Relaxed point defects in Ca2TiSnO6 (P21/c)

Each is one defect in a periodic cell, named by the atoms that it adds and removes. Nearby atoms may have rearranged, and its site needn't be the most stable one. Unless it was free, the lattice is the bulk crystal's, which may come from another functional.

Ti in place of one Ca atom (Ca15O48Sn8Ti9, charge +2), loosely relaxed in r2SCAN:
80
Lattice="0 10.8603 0 7.7775 5.4301 -5.5373 -7.7937 5.4301 -5.5872" pbc="T T T"
Ti -0.009 13.483 -11.108
O -0.314 12.063 -9.914
O -0.394 17.475 -9.943
O 0.462 14.845 -9.629
O 0.319 20.161 -9.538
O 1.885 16.801 -8.751
Ca -1.895 13.47 -8.604
Ca -1.892 18.924 -8.613
O 1.857 11.298 -8.454
Sn -3.909 16.253 -8.352
Ti 0.008 10.769 -8.336
Sn 3.886 10.837 -8.321
Ti -0.016 16.278 -8.306
O -1.914 10.361 -8.174
O -1.882 15.8 -8.22
Ca 1.854 8.188 -8.072
Ca 1.845 13.603 -8.061
O -3.514 7.085 -7.267
O -3.448 12.497 -7.259
O 4.22 12.581 -7.299
O 4.256 7.104 -7.247
O -0.299 17.846 -7.168
O -0.322 12.424 -7.135
O 0.348 15.166 -6.81
O 0.301 9.697 -6.735
O -4.388 15.123 -6.689
O 3.457 15.244 -6.675
O 3.475 9.8 -6.634
O -4.542 9.952 -6.523
O -5.911 7.629 -5.776
Ca -1.798 10.893 -5.817
Ca 5.938 10.868 -5.773
Ca -1.872 16.346 -5.82
Ca 5.917 16.344 -5.793
O 1.858 7.654 -5.697
O -5.847 12.518 -5.705
O 1.867 13.144 -5.668
Sn -3.931 8.141 -5.589
Ti 0.008 8.13 -5.564
Sn -3.89 13.488 -5.562
Ti -0.043 13.493 -5.578
Ti 7.678 13.478 -5.56
Sn 3.87 13.568 -5.553
Sn 3.893 8.13 -5.545
O -1.936 8.612 -5.429
O 5.935 8.606 -5.399
O 5.891 14.05 -5.411
O -1.876 14.075 -5.435
Ca -5.898 5.344 -5.294
Ca 1.854 5.331 -5.29
Ti -5.997 10.633 -5.251
Ca 1.86 10.815 -5.295
O -3.515 6.484 -4.473
O 4.327 6.469 -4.45
O 4.286 11.892 -4.467
O -0.352 6.583 -4.365
O -3.28 11.945 -4.414
O -0.288 12.033 -4.371
O -4.549 9.356 -4.051
O 0.295 9.291 -3.968
O 0.292 3.895 -3.895
O 3.489 9.163 -3.859
O -4.371 14.616 -3.937
O 3.502 3.739 -3.813
Ca -1.842 8.053 -3.06
Ca -1.856 13.494 -3.066
O 1.879 5.937 -3.006
O 1.879 11.286 -2.923
Ti 0.02 5.438 -2.833
Sn -3.885 10.872 -2.813
Sn 3.861 5.431 -2.749
Ti 0.019 10.778 -2.742
Ca 1.827 2.702 -2.565
O -1.864 4.952 -2.582
O -1.877 10.35 -2.614
Ca 1.872 8.185 -2.505
O -0.308 1.598 -1.591
O -0.342 7.055 -1.603
O 0.387 9.671 -1.174
O 0.527 4.528 -0.975

Sn in place of one O atom (Ca16O47Sn9Ti8, charge +2), loosely relaxed in r2SCAN:
80
Lattice="0 10.8603 0 7.7775 5.4301 -5.5373 -7.7937 5.4301 -5.5872" pbc="T T T"
O -0.505 12.011 -10.016
O -0.351 17.474 -9.903
O 0.177 14.774 -9.563
O 0.32 9.351 -9.462
Ti -0.504 10.809 -8.679
Ca -1.993 13.608 -8.647
O 1.886 16.611 -8.556
Ca -1.903 18.839 -8.612
Ti -0.056 16.382 -8.399
Sn -3.874 16.31 -8.262
Ca 1.848 14.091 -8.206
Ca 1.881 8.085 -8.137
O -1.886 15.882 -8.145
O -2.099 10.166 -7.978
Sn 1.71 11.263 -7.603
O -3.584 7.192 -7.31
O -3.597 12.542 -7.286
O 4.257 17.95 -7.254
O -0.249 7.012 -7.177
O -0.561 12.442 -7.16
O 4.687 12.494 -7.134
O -4.482 9.765 -6.667
O 0.341 15.106 -6.719
O 3.466 15.203 -6.695
O 0.49 9.812 -6.58
O 3.338 9.84 -6.625
O -4.252 15.263 -6.6
O 1.921 12.744 -6.121
Ca 5.801 16.396 -5.922
Ca -1.779 10.901 -5.755
Ca 5.951 10.934 -5.807
Ca -1.708 16.329 -5.823
O 1.889 7.637 -5.691
Ti -0.094 13.535 -5.69
Sn -3.868 8.167 -5.581
O -5.928 13.214 -5.625
Sn 3.921 13.533 -5.6
Sn -3.891 13.573 -5.558
O -5.926 7.652 -5.528
Ti 0.046 8.197 -5.546
Sn 3.859 8.15 -5.546
O -1.812 8.623 -5.492
Ca -5.958 5.34 -5.41
O 5.847 8.637 -5.445
Ca -6.013 10.925 -5.44
O -1.872 14.044 -5.379
Ca 1.894 5.361 -5.291
O 5.886 14.145 -5.274
Ca 1.965 10.653 -4.859
O -3.259 6.521 -4.579
O -3.473 11.886 -4.524
O 4.286 6.459 -4.435
O 4.233 11.879 -4.432
O -0.192 12.028 -4.352
O -0.283 6.585 -4.343
O 3.322 14.613 -3.974
O 0.38 14.735 -3.991
O -4.239 3.755 -3.851
O 0.339 9.272 -3.887
O -4.08 9.124 -3.833
O 3.523 9.19 -3.787
Ca -1.755 8.153 -3.092
Ca -1.832 13.479 -3.052
Ti 0.045 5.373 -2.891
Sn -3.635 5.499 -2.898
O 1.869 5.913 -2.879
Sn 3.818 5.386 -2.753
Sn -3.858 10.87 -2.843
O -1.859 10.459 -2.688
Ti -0.008 10.916 -2.734
O 1.899 11.298 -2.697
O -1.787 4.86 -2.608
Ca 1.873 2.765 -2.445
Ca 1.884 8.181 -2.447
O -0.308 1.577 -1.585
O -0.259 7.009 -1.523
O 0.338 4.241 -1.182
O 0.248 9.724 -1.15
Ti -0.057 8.179 -0.079
Ti -0.012 2.802 -0.027

Sn in place of one O atom (Ca16O47Sn9Ti8, charge +4), loosely relaxed in r2SCAN:
80
Lattice="0 10.8603 0 7.7775 5.4301 -5.5373 -7.7937 5.4301 -5.5872" pbc="T T T"
O -0.436 11.95 -9.966
O -0.343 17.46 -9.935
O 0.204 14.775 -9.592
O 0.294 9.311 -9.537
Ca -1.952 18.799 -8.664
Ti -0.442 10.716 -8.602
Ca -1.882 13.582 -8.616
O 1.873 16.65 -8.513
Ti -0.063 16.397 -8.397
Sn -3.874 16.29 -8.304
O -2.079 10.187 -8.191
Ca 1.863 14.178 -8.189
O -1.881 15.869 -8.184
Ca 1.821 8.145 -8.109
Sn 1.73 11.477 -7.418
O -3.546 7.121 -7.267
O 4.204 7.187 -7.295
O -0.297 12.37 -7.285
O -3.47 12.477 -7.275
O -0.287 7.027 -7.188
O 4.435 12.447 -7.247
O 0.463 9.936 -6.843
O -4.437 9.775 -6.725
O 3.345 9.952 -6.705
O 0.323 15.124 -6.725
O 3.472 15.211 -6.701
O -4.238 15.221 -6.647
O 1.931 12.826 -5.903
Ca -1.823 16.319 -5.861
Ca 5.824 16.355 -5.869
Ca 5.929 10.916 -5.786
Ca -1.799 10.968 -5.808
O 1.865 7.778 -5.698
O -5.927 13.124 -5.715
O -5.924 7.682 -5.588
Sn -3.874 8.184 -5.598
Sn 3.88 8.165 -5.564
Sn 3.903 13.541 -5.591
Sn -3.906 13.555 -5.59
Ca -5.939 5.357 -5.456
Ti -0.031 8.066 -5.487
O -1.841 8.664 -5.508
Ti -0.018 13.649 -5.547
O 5.864 8.619 -5.443
Ca -5.96 10.84 -5.379
O -1.849 13.986 -5.448
O 5.885 14.051 -5.397
Ca 1.891 5.42 -5.323
Ca 1.898 10.532 -4.853
O -3.391 6.515 -4.526
O 4.229 6.452 -4.498
O -3.435 11.956 -4.483
O -0.337 6.576 -4.412
O 4.275 11.894 -4.436
O -0.22 11.998 -4.35
O 3.359 14.619 -3.96
O 0.401 14.698 -4.031
O -4.403 3.852 -3.941
O -4.142 9.232 -3.911
O 0.269 9.252 -3.922
O 3.515 9.186 -3.836
Ca -1.852 8.181 -3.062
Ca -1.796 13.397 -3.057
Sn -3.601 5.379 -2.92
O 1.842 5.95 -2.946
Ti 0.055 5.405 -2.757
Sn 3.79 5.416 -2.798
Sn -3.868 10.92 -2.823
O -1.77 4.787 -2.654
Ti -0.028 10.899 -2.735
O 1.896 11.253 -2.723
O -1.885 10.479 -2.638
Ca 1.893 2.733 -2.477
Ca 1.863 8.213 -2.479
O -0.293 1.542 -1.561
O -0.33 6.945 -1.602
O 0.358 4.245 -1.224
O 0.268 9.662 -1.186
Ti -0.034 8.145 -0.085
Ti 0.008 2.76 -0.011

Sn in place of one O atom (Ca16O47Sn9Ti8, charge +6), loosely relaxed in r2SCAN:
80
Lattice="0 10.8603 0 7.7775 5.4301 -5.5373 -7.7937 5.4301 -5.5872" pbc="T T T"
Ti -0.06 13.271 -11.049
O -0.405 17.136 -10.05
O -0.444 11.899 -9.972
Sn -1.753 15.613 -9.878
O 0.209 20.07 -9.534
O 0.002 14.568 -9.449
O 1.815 11.276 -8.58
Ca -1.882 19.002 -8.602
O 1.915 16.751 -8.421
Ti -0.002 10.812 -8.279
Ca -1.874 13.258 -8.181
Sn -3.984 16.315 -8.22
Ca 1.896 8.237 -8.095
O -1.9 10.507 -8.114
Ca 1.846 13.582 -8.06
Ti 0.167 16.379 -8.025
O -1.891 15.878 -7.921
O 4.118 12.617 -7.402
O -3.639 7.189 -7.346
O -3.749 12.516 -7.297
O 4.32 17.965 -7.292
O -0.212 7.087 -7.229
O -0.144 12.346 -7.083
O 0.335 9.697 -6.785
O -4.514 9.78 -6.771
O 3.525 9.875 -6.686
O -4.4 15.153 -6.678
O 0.405 15.166 -6.653
O 3.61 15.267 -6.641
Ca 5.842 11.555 -6.505
O 6.097 9 -5.934
Ca 5.838 16.181 -5.843
O -6.042 7.832 -5.743
Ca -1.828 10.918 -5.738
O -5.956 13.058 -5.654
Ca -1.974 16.243 -5.653
O 1.944 7.831 -5.633
Sn -3.93 8.218 -5.63
Sn 3.959 8.166 -5.646
Ti 0.036 8.261 -5.582
O 1.932 13.121 -5.577
Sn -3.937 13.51 -5.56
Sn 3.891 13.567 -5.588
Ti -7.715 13.677 -5.609
O 5.925 13.817 -5.596
O -1.872 13.897 -5.565
O -1.896 8.61 -5.503
Ti 0.037 13.555 -5.454
Ca -5.915 5.391 -5.355
Ca 2.052 5.502 -5.425
Ca 1.827 10.839 -5.399
Ca -5.882 10.808 -5.23
O -3.695 6.478 -4.634
O -0.269 6.568 -4.634
O -3.575 11.812 -4.555
O 4.347 6.51 -4.512
O 4.513 11.735 -4.468
O -0.286 12.011 -4.341
O 0.281 9.273 -3.989
O 0.253 3.797 -3.862
O -4.363 9.209 -3.92
O 4.204 9.177 -3.856
O 3.721 14.547 -3.866
O -4.248 14.582 -3.905
Ti 0.032 5.609 -3.164
Ca -1.888 8.184 -3.198
O 1.895 5.808 -3.11
O -1.883 5.14 -2.964
O 1.903 11.228 -3.037
Ca -1.852 13.622 -3.012
Sn -3.972 5.44 -2.913
Sn 3.885 5.408 -2.806
Sn -3.842 10.846 -2.822
Ti -0.02 10.866 -2.813
Ca 1.966 2.719 -2.651
O -1.851 10.389 -2.712
Ca 1.909 8.144 -2.526
O -0.143 6.968 -1.833
O -0.326 12.395 -1.594
O 0.335 9.689 -1.179

Sn in place of one O atom (Ca16O47Sn9Ti8, charge +3, atomic moments summing to 0.9 μB), loosely relaxed in r2SCAN:
80
Lattice="0 10.8603 0 7.7775 5.4301 -5.5373 -7.7937 5.4301 -5.5872" pbc="T T T"
O -0.49 11.996 -10.003
O -0.344 17.468 -9.908
O 0.193 14.776 -9.562
O 0.311 9.329 -9.495
Ti -0.486 10.767 -8.679
Ca -1.938 13.597 -8.628
Ca -1.913 18.827 -8.628
O 1.888 16.63 -8.534
Ti -0.056 16.387 -8.395
Sn -3.861 16.301 -8.263
Ca 1.863 14.122 -8.192
Ca 1.841 8.106 -8.13
O -1.876 15.871 -8.144
O -2.092 10.169 -8.03
Sn 1.67 11.313 -7.476
O 4.242 7.135 -7.264
O -3.551 7.161 -7.276
O -3.538 12.517 -7.277
O -0.259 7.02 -7.17
O -0.398 12.404 -7.203
O 4.567 12.454 -7.184
O -4.468 9.768 -6.681
O 3.333 9.907 -6.673
O 0.348 15.117 -6.71
O 3.48 15.206 -6.694
O 0.444 9.86 -6.63
O -4.247 15.236 -6.619
O 1.937 12.789 -6.006
Ca 5.8 16.379 -5.9
Ca -1.778 10.925 -5.778
Ca 5.958 10.935 -5.803
Ca -1.757 16.346 -5.826
O 1.887 7.699 -5.695
O -5.922 13.167 -5.66
Sn -3.877 8.173 -5.578
Sn 3.87 8.166 -5.551
Sn 3.918 13.534 -5.588
Sn -3.897 13.566 -5.565
Ti -0.055 13.591 -5.63
O -5.929 7.666 -5.547
Ti 0.021 8.169 -5.518
O -1.827 8.627 -5.477
Ca -5.936 5.344 -5.425
O 5.848 8.645 -5.434
Ca -6.006 10.885 -5.413
O -1.857 14.017 -5.424
Ca 1.91 5.396 -5.303
O 5.886 14.1 -5.328
Ca 1.95 10.614 -4.825
O -3.355 6.507 -4.539
O 4.253 6.458 -4.457
O -3.429 11.938 -4.488
O -0.299 6.587 -4.36
O 4.253 11.881 -4.425
O -0.191 12.022 -4.342
O 3.342 14.614 -3.961
O 0.391 14.727 -4.011
O -4.34 3.821 -3.894
O -4.095 9.168 -3.854
O 0.32 9.264 -3.895
O 3.523 9.194 -3.805
Ca -1.794 8.163 -3.07
Ca -1.801 13.431 -3.06
Sn -3.618 5.427 -2.892
Ti 0.047 5.385 -2.868
O 1.861 5.918 -2.892
Sn 3.818 5.395 -2.762
Sn -3.859 10.896 -2.835
O -1.866 10.467 -2.663
Ti -0.013 10.911 -2.716
O 1.906 11.285 -2.688
O -1.782 4.817 -2.629
Ca 1.879 2.756 -2.451
Ca 1.884 8.19 -2.456
O -0.305 1.562 -1.569
O -0.29 6.981 -1.548
O 0.34 4.238 -1.196
O 0.264 9.699 -1.159
Ti -0.047 8.158 -0.09
Ti -0.005 2.796 -0.024

Sn in place of one O atom (Ca16O47Sn9Ti8, charge +5, atomic moments summing to 0.8 μB), loosely relaxed in r2SCAN:
80
Lattice="0 10.8603 0 7.7775 5.4301 -5.5373 -7.7937 5.4301 -5.5872" pbc="T T T"
O -0.351 11.95 -9.977
O -0.316 17.483 -9.923
O 0.202 14.795 -9.616
O 0.272 20.158 -9.569
Ca -1.945 18.84 -8.681
Ti -0.352 10.725 -8.587
Ca -1.839 13.588 -8.621
O 1.868 16.651 -8.494
Ti -0.054 16.428 -8.4
Sn -3.864 16.293 -8.342
O -2.02 10.253 -8.224
Ca 1.862 14.192 -8.222
O -1.872 15.875 -8.234
Ca 1.809 8.166 -8.093
O -0.134 12.437 -7.359
O 3.887 12.527 -7.443
O -3.547 7.121 -7.293
O 4.14 7.251 -7.334
Sn 1.84 11.534 -7.263
O -3.405 12.473 -7.269
O -0.292 7.037 -7.182
O 0.508 9.983 -6.881
O 3.317 9.99 -6.755
O -4.385 9.787 -6.725
O 0.321 15.131 -6.703
O -4.195 15.223 -6.671
O 3.441 15.217 -6.688
Ca -1.837 16.307 -5.916
Ca -1.845 10.969 -5.81
O -5.926 13.107 -5.768
Ca 5.873 16.313 -5.823
O 1.854 7.821 -5.66
Ca 6.025 10.834 -5.687
O 1.89 12.821 -5.691
O -5.891 7.685 -5.586
Sn 3.893 8.13 -5.556
Ti -7.752 8.164 -5.586
Sn -3.855 8.184 -5.609
Sn -3.904 13.555 -5.605
Sn 3.863 13.559 -5.562
O -1.84 8.666 -5.504
Ti -0.008 13.701 -5.503
O 5.851 13.977 -5.502
Ca -5.942 16.22 -5.544
Ti -0.062 8.009 -5.447
O 5.876 8.562 -5.448
Ca -5.905 10.83 -5.368
O -1.851 13.992 -5.42
Ca 1.887 5.442 -5.302
Ca 1.858 10.388 -4.828
O 4.215 6.415 -4.523
O -3.351 6.514 -4.535
O 4.305 11.88 -4.492
O -3.462 11.97 -4.476
O -0.355 6.526 -4.414
O -0.276 11.958 -4.342
O -4.484 14.742 -3.993
O 0.4 14.687 -3.994
O 0.215 9.211 -3.892
O -4.145 9.274 -3.942
O 3.399 14.617 -3.918
O 3.544 9.167 -3.848
Sn -3.575 5.315 -2.985
Ca -1.908 8.201 -3.03
Ca -1.78 13.393 -3.028
O 1.846 5.957 -2.928
Sn 3.81 5.432 -2.791
Sn -3.872 10.939 -2.805
Ti -0.055 10.91 -2.754
Ti 0.067 5.415 -2.702
O 1.894 11.21 -2.735
O -1.789 4.787 -2.551
O -1.91 10.486 -2.585
Ca 1.91 2.713 -2.478
Ca 1.856 8.219 -2.484
O -0.261 1.536 -1.563
O -0.381 6.93 -1.613
O 0.384 4.247 -1.213
O 0.251 9.646 -1.184
Ti -0.016 8.144 -0.093

Sn in place of one Ca atom (Ca15O48Sn9Ti8, charge +2), loosely relaxed in r2SCAN:
80
Lattice="0 10.8603 0 7.7775 5.4301 -5.5373 -7.7937 5.4301 -5.5872" pbc="T T T"
O -0.317 12.046 -9.932
O -0.371 17.432 -9.934
O 0.436 14.811 -9.598
O 0.314 20.145 -9.546
O 1.909 16.81 -8.709
Ca -1.875 13.466 -8.607
Ca -1.877 18.945 -8.61
O 1.865 11.297 -8.47
Ti 0.008 10.807 -8.308
Ti -0.077 16.299 -8.315
O -1.908 10.376 -8.189
O -1.893 15.787 -8.202
Ca 1.86 8.21 -8.079
Ca 1.841 13.601 -8.048
O -3.455 12.504 -7.263
O 4.233 12.573 -7.286
O -3.493 17.944 -7.272
O 4.28 7.105 -7.239
O -0.311 17.828 -7.166
O -0.306 12.409 -7.147
O 0.331 15.142 -6.782
O 0.305 9.695 -6.747
O -4.378 15.158 -6.679
O 3.443 15.233 -6.666
O 3.473 9.798 -6.644
O -4.483 9.92 -6.56
O -5.907 7.637 -5.773
Ca -1.817 10.914 -5.831
Ca 5.936 10.89 -5.791
Ca -1.872 16.338 -5.799
Ca 5.932 16.325 -5.789
O 1.861 7.663 -5.708
O -5.868 12.704 -5.71
O 1.866 13.118 -5.663
Sn -3.914 8.129 -5.593
Ti 0.007 8.132 -5.554
Sn -3.896 13.514 -5.571
Ti -0.02 13.568 -5.566
Ti 7.719 13.552 -5.557
Sn 3.897 8.137 -5.543
Sn 3.87 13.564 -5.545
O -1.922 8.621 -5.434
O 5.928 8.617 -5.388
O -1.879 14.049 -5.444
O 5.895 14.023 -5.403
Ca -5.922 5.352 -5.3
Ca 1.844 5.354 -5.291
Ca 1.871 10.803 -5.298
Sn -5.991 10.664 -5.203
O -3.493 6.49 -4.468
O 4.324 6.467 -4.461
O 4.28 11.882 -4.467
O -0.341 6.592 -4.371
O -3.343 11.923 -4.439
O -0.309 12.011 -4.351
O -4.509 9.326 -4.024
O 0.3 9.292 -3.972
O 0.293 3.881 -3.941
O 3.468 9.174 -3.861
O -4.329 14.618 -3.92
O 3.504 3.74 -3.819
Ca -1.837 8.054 -3.055
Ca -1.874 13.509 -3.072
O 1.88 5.924 -2.986
O 1.865 11.297 -2.907
Sn -3.887 5.415 -2.786
Sn 3.872 5.437 -2.763
Ti 0.015 5.456 -2.799
Ti -0.001 10.826 -2.816
Sn 3.873 10.831 -2.761
Sn -3.869 10.87 -2.788
Ca 1.825 2.736 -2.554
O -1.862 4.95 -2.605
O -1.88 10.341 -2.605
Ca 1.863 8.192 -2.495
O -0.326 1.59 -1.595
O -0.333 7.018 -1.607
O 0.365 9.649 -1.16
O 0.475 4.446 -1.052
Ti -0.012 2.609 -0.01

One O vacancy (Ca40O119Sn20Ti20, charge +2), loosely relaxed in r2SCAN:
199
Lattice="7.7775 10.8603 -5.5373 -7.7937 10.8603 -5.5872 -7.7694 5.4301 11.0996" pbc="T T T"
O 0.291 20.199 -9.546
Ca -1.869 18.958 -8.621
O 1.877 16.764 -8.469
Ti -0.012 16.332 -8.309
O -1.897 21.269 -8.221
O -3.49 17.961 -7.271
O -0.332 17.858 -7.159
O 0.304 15.143 -6.74
O -4.296 15.231 -6.686
O 3.488 15.245 -6.629
Ca -1.862 16.341 -5.826
Ca -1.865 21.775 -5.829
O -5.964 13.137 -5.698
O 1.882 13.111 -5.691
Sn -3.921 13.576 -5.566
Ti -0.01 13.58 -5.559
Sn -3.888 19.017 -5.58
Sn 3.908 13.581 -5.542
Ti -0.005 19.001 -5.538
O -1.905 14.044 -5.411
Ca -5.878 16.323 -5.416
O -1.885 19.476 -5.414
Ca -5.93 10.794 -5.3
Ca 1.827 10.808 -5.31
Ca 1.85 16.224 -5.281
O -3.508 11.903 -4.489
O -3.525 17.318 -4.514
O -3.473 22.773 -4.475
O 4.329 11.919 -4.448
O -0.331 12.009 -4.376
O -8.097 12.128 -4.381
O -0.318 17.448 -4.378
O 0.309 9.298 -3.973
O 0.31 14.727 -3.968
O -4.319 9.187 -3.879
O 3.473 9.184 -3.86
O -4.408 14.633 -3.907
O -4.302 20.053 -3.885
O 3.49 14.607 -3.843
Ca -1.844 8.084 -3.051
Ca -1.843 13.508 -3.052
O -5.953 16.71 -3.015
Ca -1.86 18.939 -3.038
O -5.905 22.179 -2.953
O 1.88 5.88 -2.889
O -5.906 11.328 -2.936
O 1.87 11.328 -2.93
O 1.889 16.749 -2.909
Ti -0.005 10.847 -2.807
Sn 3.875 10.85 -2.773
Ti -7.782 10.854 -2.779
Sn -3.894 10.852 -2.792
Sn -3.917 16.278 -2.811
Ti 0.003 16.278 -2.781
Sn -3.891 21.72 -2.792
O -1.902 15.814 -2.666
Ti -7.831 16.501 -2.667
O -1.891 10.389 -2.64
Ca -5.952 8.211 -2.543
Ca 1.842 8.196 -2.522
Ca 1.852 13.63 -2.522
Ca -5.915 19.098 -2.529
Ca -5.922 24.472 -2.523
Ca -5.842 13.577 -2.43
O -3.468 7.095 -1.708
O 4.268 12.51 -1.664
O -3.532 12.561 -1.729
O -3.527 17.956 -1.732
O -0.313 6.978 -1.59
O -8.104 12.418 -1.607
O -0.33 12.411 -1.594
O -0.317 17.841 -1.602
O -8.156 17.909 -1.623
O -7.435 15.11 -1.336
O -7.472 9.711 -1.22
O 0.302 9.694 -1.185
O 0.309 15.122 -1.193
O -7.461 20.577 -1.192
O 0.314 4.272 -1.108
O -4.304 9.821 -1.092
O 3.485 9.82 -1.075
O -4.317 15.235 -1.11
O -4.331 20.666 -1.108
Ca -1.856 5.513 -0.289
Ca -1.845 10.897 -0.27
Ca -1.861 16.345 -0.299
Ti -0.078 2.576 -0.225
O -5.906 7.67 -0.17
Ca -9.683 16.34 -0.242
O -5.919 18.505 -0.185
O -5.901 23.978 -0.156
O 1.887 7.712 -0.149
O -5.898 13.102 -0.132
O 1.878 13.097 -0.147
Sn -3.901 8.14 -0.024
Ti 0.001 8.152 -0.013
Ti -0.006 13.536 -0.039
Ti -7.799 13.551 -0.016
Sn -3.88 13.577 0.007
Sn 3.885 13.57 0.022
Sn -3.911 18.997 -0.027
Ti -7.783 24.438 -0.033
O -1.882 8.596 0.133
O -9.67 14.048 0.105
O -1.878 14.05 0.14
Ti -7.767 19.084 0.072
O -9.661 19.502 0.137
O -1.889 19.463 0.094
O -1.829 3.252 0.234
Ca -5.938 10.797 0.252
Ca 1.848 10.788 0.27
Ca -5.934 16.207 0.262
Ca -5.922 21.692 0.254
O -3.48 6.478 1.079
O -3.464 11.9 1.073
O -3.471 17.339 1.076
O -11.283 17.353 1.066
O -0.304 6.502 1.178
O -8.105 12.029 1.161
O -0.312 12 1.178
O -0.325 17.417 1.163
O -8.112 17.462 1.16
O -8.086 22.888 1.172
O -7.474 14.759 1.53
O -7.46 9.303 1.566
O 0.303 9.274 1.605
O 0.331 14.708 1.597
O -7.43 20.163 1.581
O -4.276 9.177 1.689
O -12.104 14.626 1.653
O -4.32 14.632 1.68
O -4.291 20.037 1.683
Ca -1.896 18.936 2.419
Ca -1.923 2.583 2.541
Ca -1.905 8.145 2.478
Ca -9.637 13.521 2.491
Ca -1.845 13.481 2.501
Ca -9.662 18.944 2.51
O -5.903 11.336 2.609
O -5.898 16.777 2.628
Ti 0 16.194 2.702
Sn -11.696 16.289 2.747
Sn -11.659 21.725 2.731
Sn -3.861 5.419 2.764
Ti -7.781 10.851 2.773
Sn -3.897 10.867 2.768
Ti 0.009 10.857 2.785
Ti -7.789 16.311 2.752
Sn -3.888 16.293 2.773
O -1.827 4.907 2.888
O -9.661 10.38 2.897
O -1.879 10.41 2.929
O -9.675 15.832 2.883
O -1.883 15.789 2.913
O -9.651 21.25 2.888
Ca -5.93 8.197 3.02
Ca -5.952 13.638 3.008
Ca -5.918 19.076 3.058
O -11.268 12.532 3.832
O -3.483 12.537 3.849
O -11.306 17.965 3.835
O -3.427 7.073 3.872
O -8.106 12.413 3.946
O -8.103 17.854 3.947
O -3.44 17.963 3.872
O -0.296 12.425 3.966
O -7.456 9.701 4.349
O -7.472 15.125 4.333
O -4.308 9.806 4.447
O -12.085 15.244 4.44
O 0.318 15.151 4.372
O -4.264 4.388 4.468
O -4.287 15.264 4.477
Ca -9.627 10.911 5.268
Ca -1.838 10.944 5.292
Ca -1.859 16.288 5.303
Ca -9.641 16.352 5.26
O -5.889 7.67 5.39
O -5.903 13.098 5.391
Ti -7.771 8.127 5.525
Sn -3.873 8.151 5.539
Sn -11.665 13.576 5.53
Ti -7.781 13.575 5.524
Sn -3.897 13.574 5.541
O -9.659 14.047 5.681
O -1.879 14.023 5.699
Ca -5.917 5.371 5.782
Ca -5.923 10.793 5.814
O -11.259 11.895 6.607
O -3.48 11.907 6.627
O -8.089 12.002 6.737
O -7.465 9.281 7.143
O -4.288 9.205 7.223
O -5.916 5.912 8.18
Sn -11.662 10.858 8.306
Ti -7.784 10.852 8.307
O -9.653 10.365 8.455
Ca -5.873 8.22 8.556
O -8.179 6.988 9.447
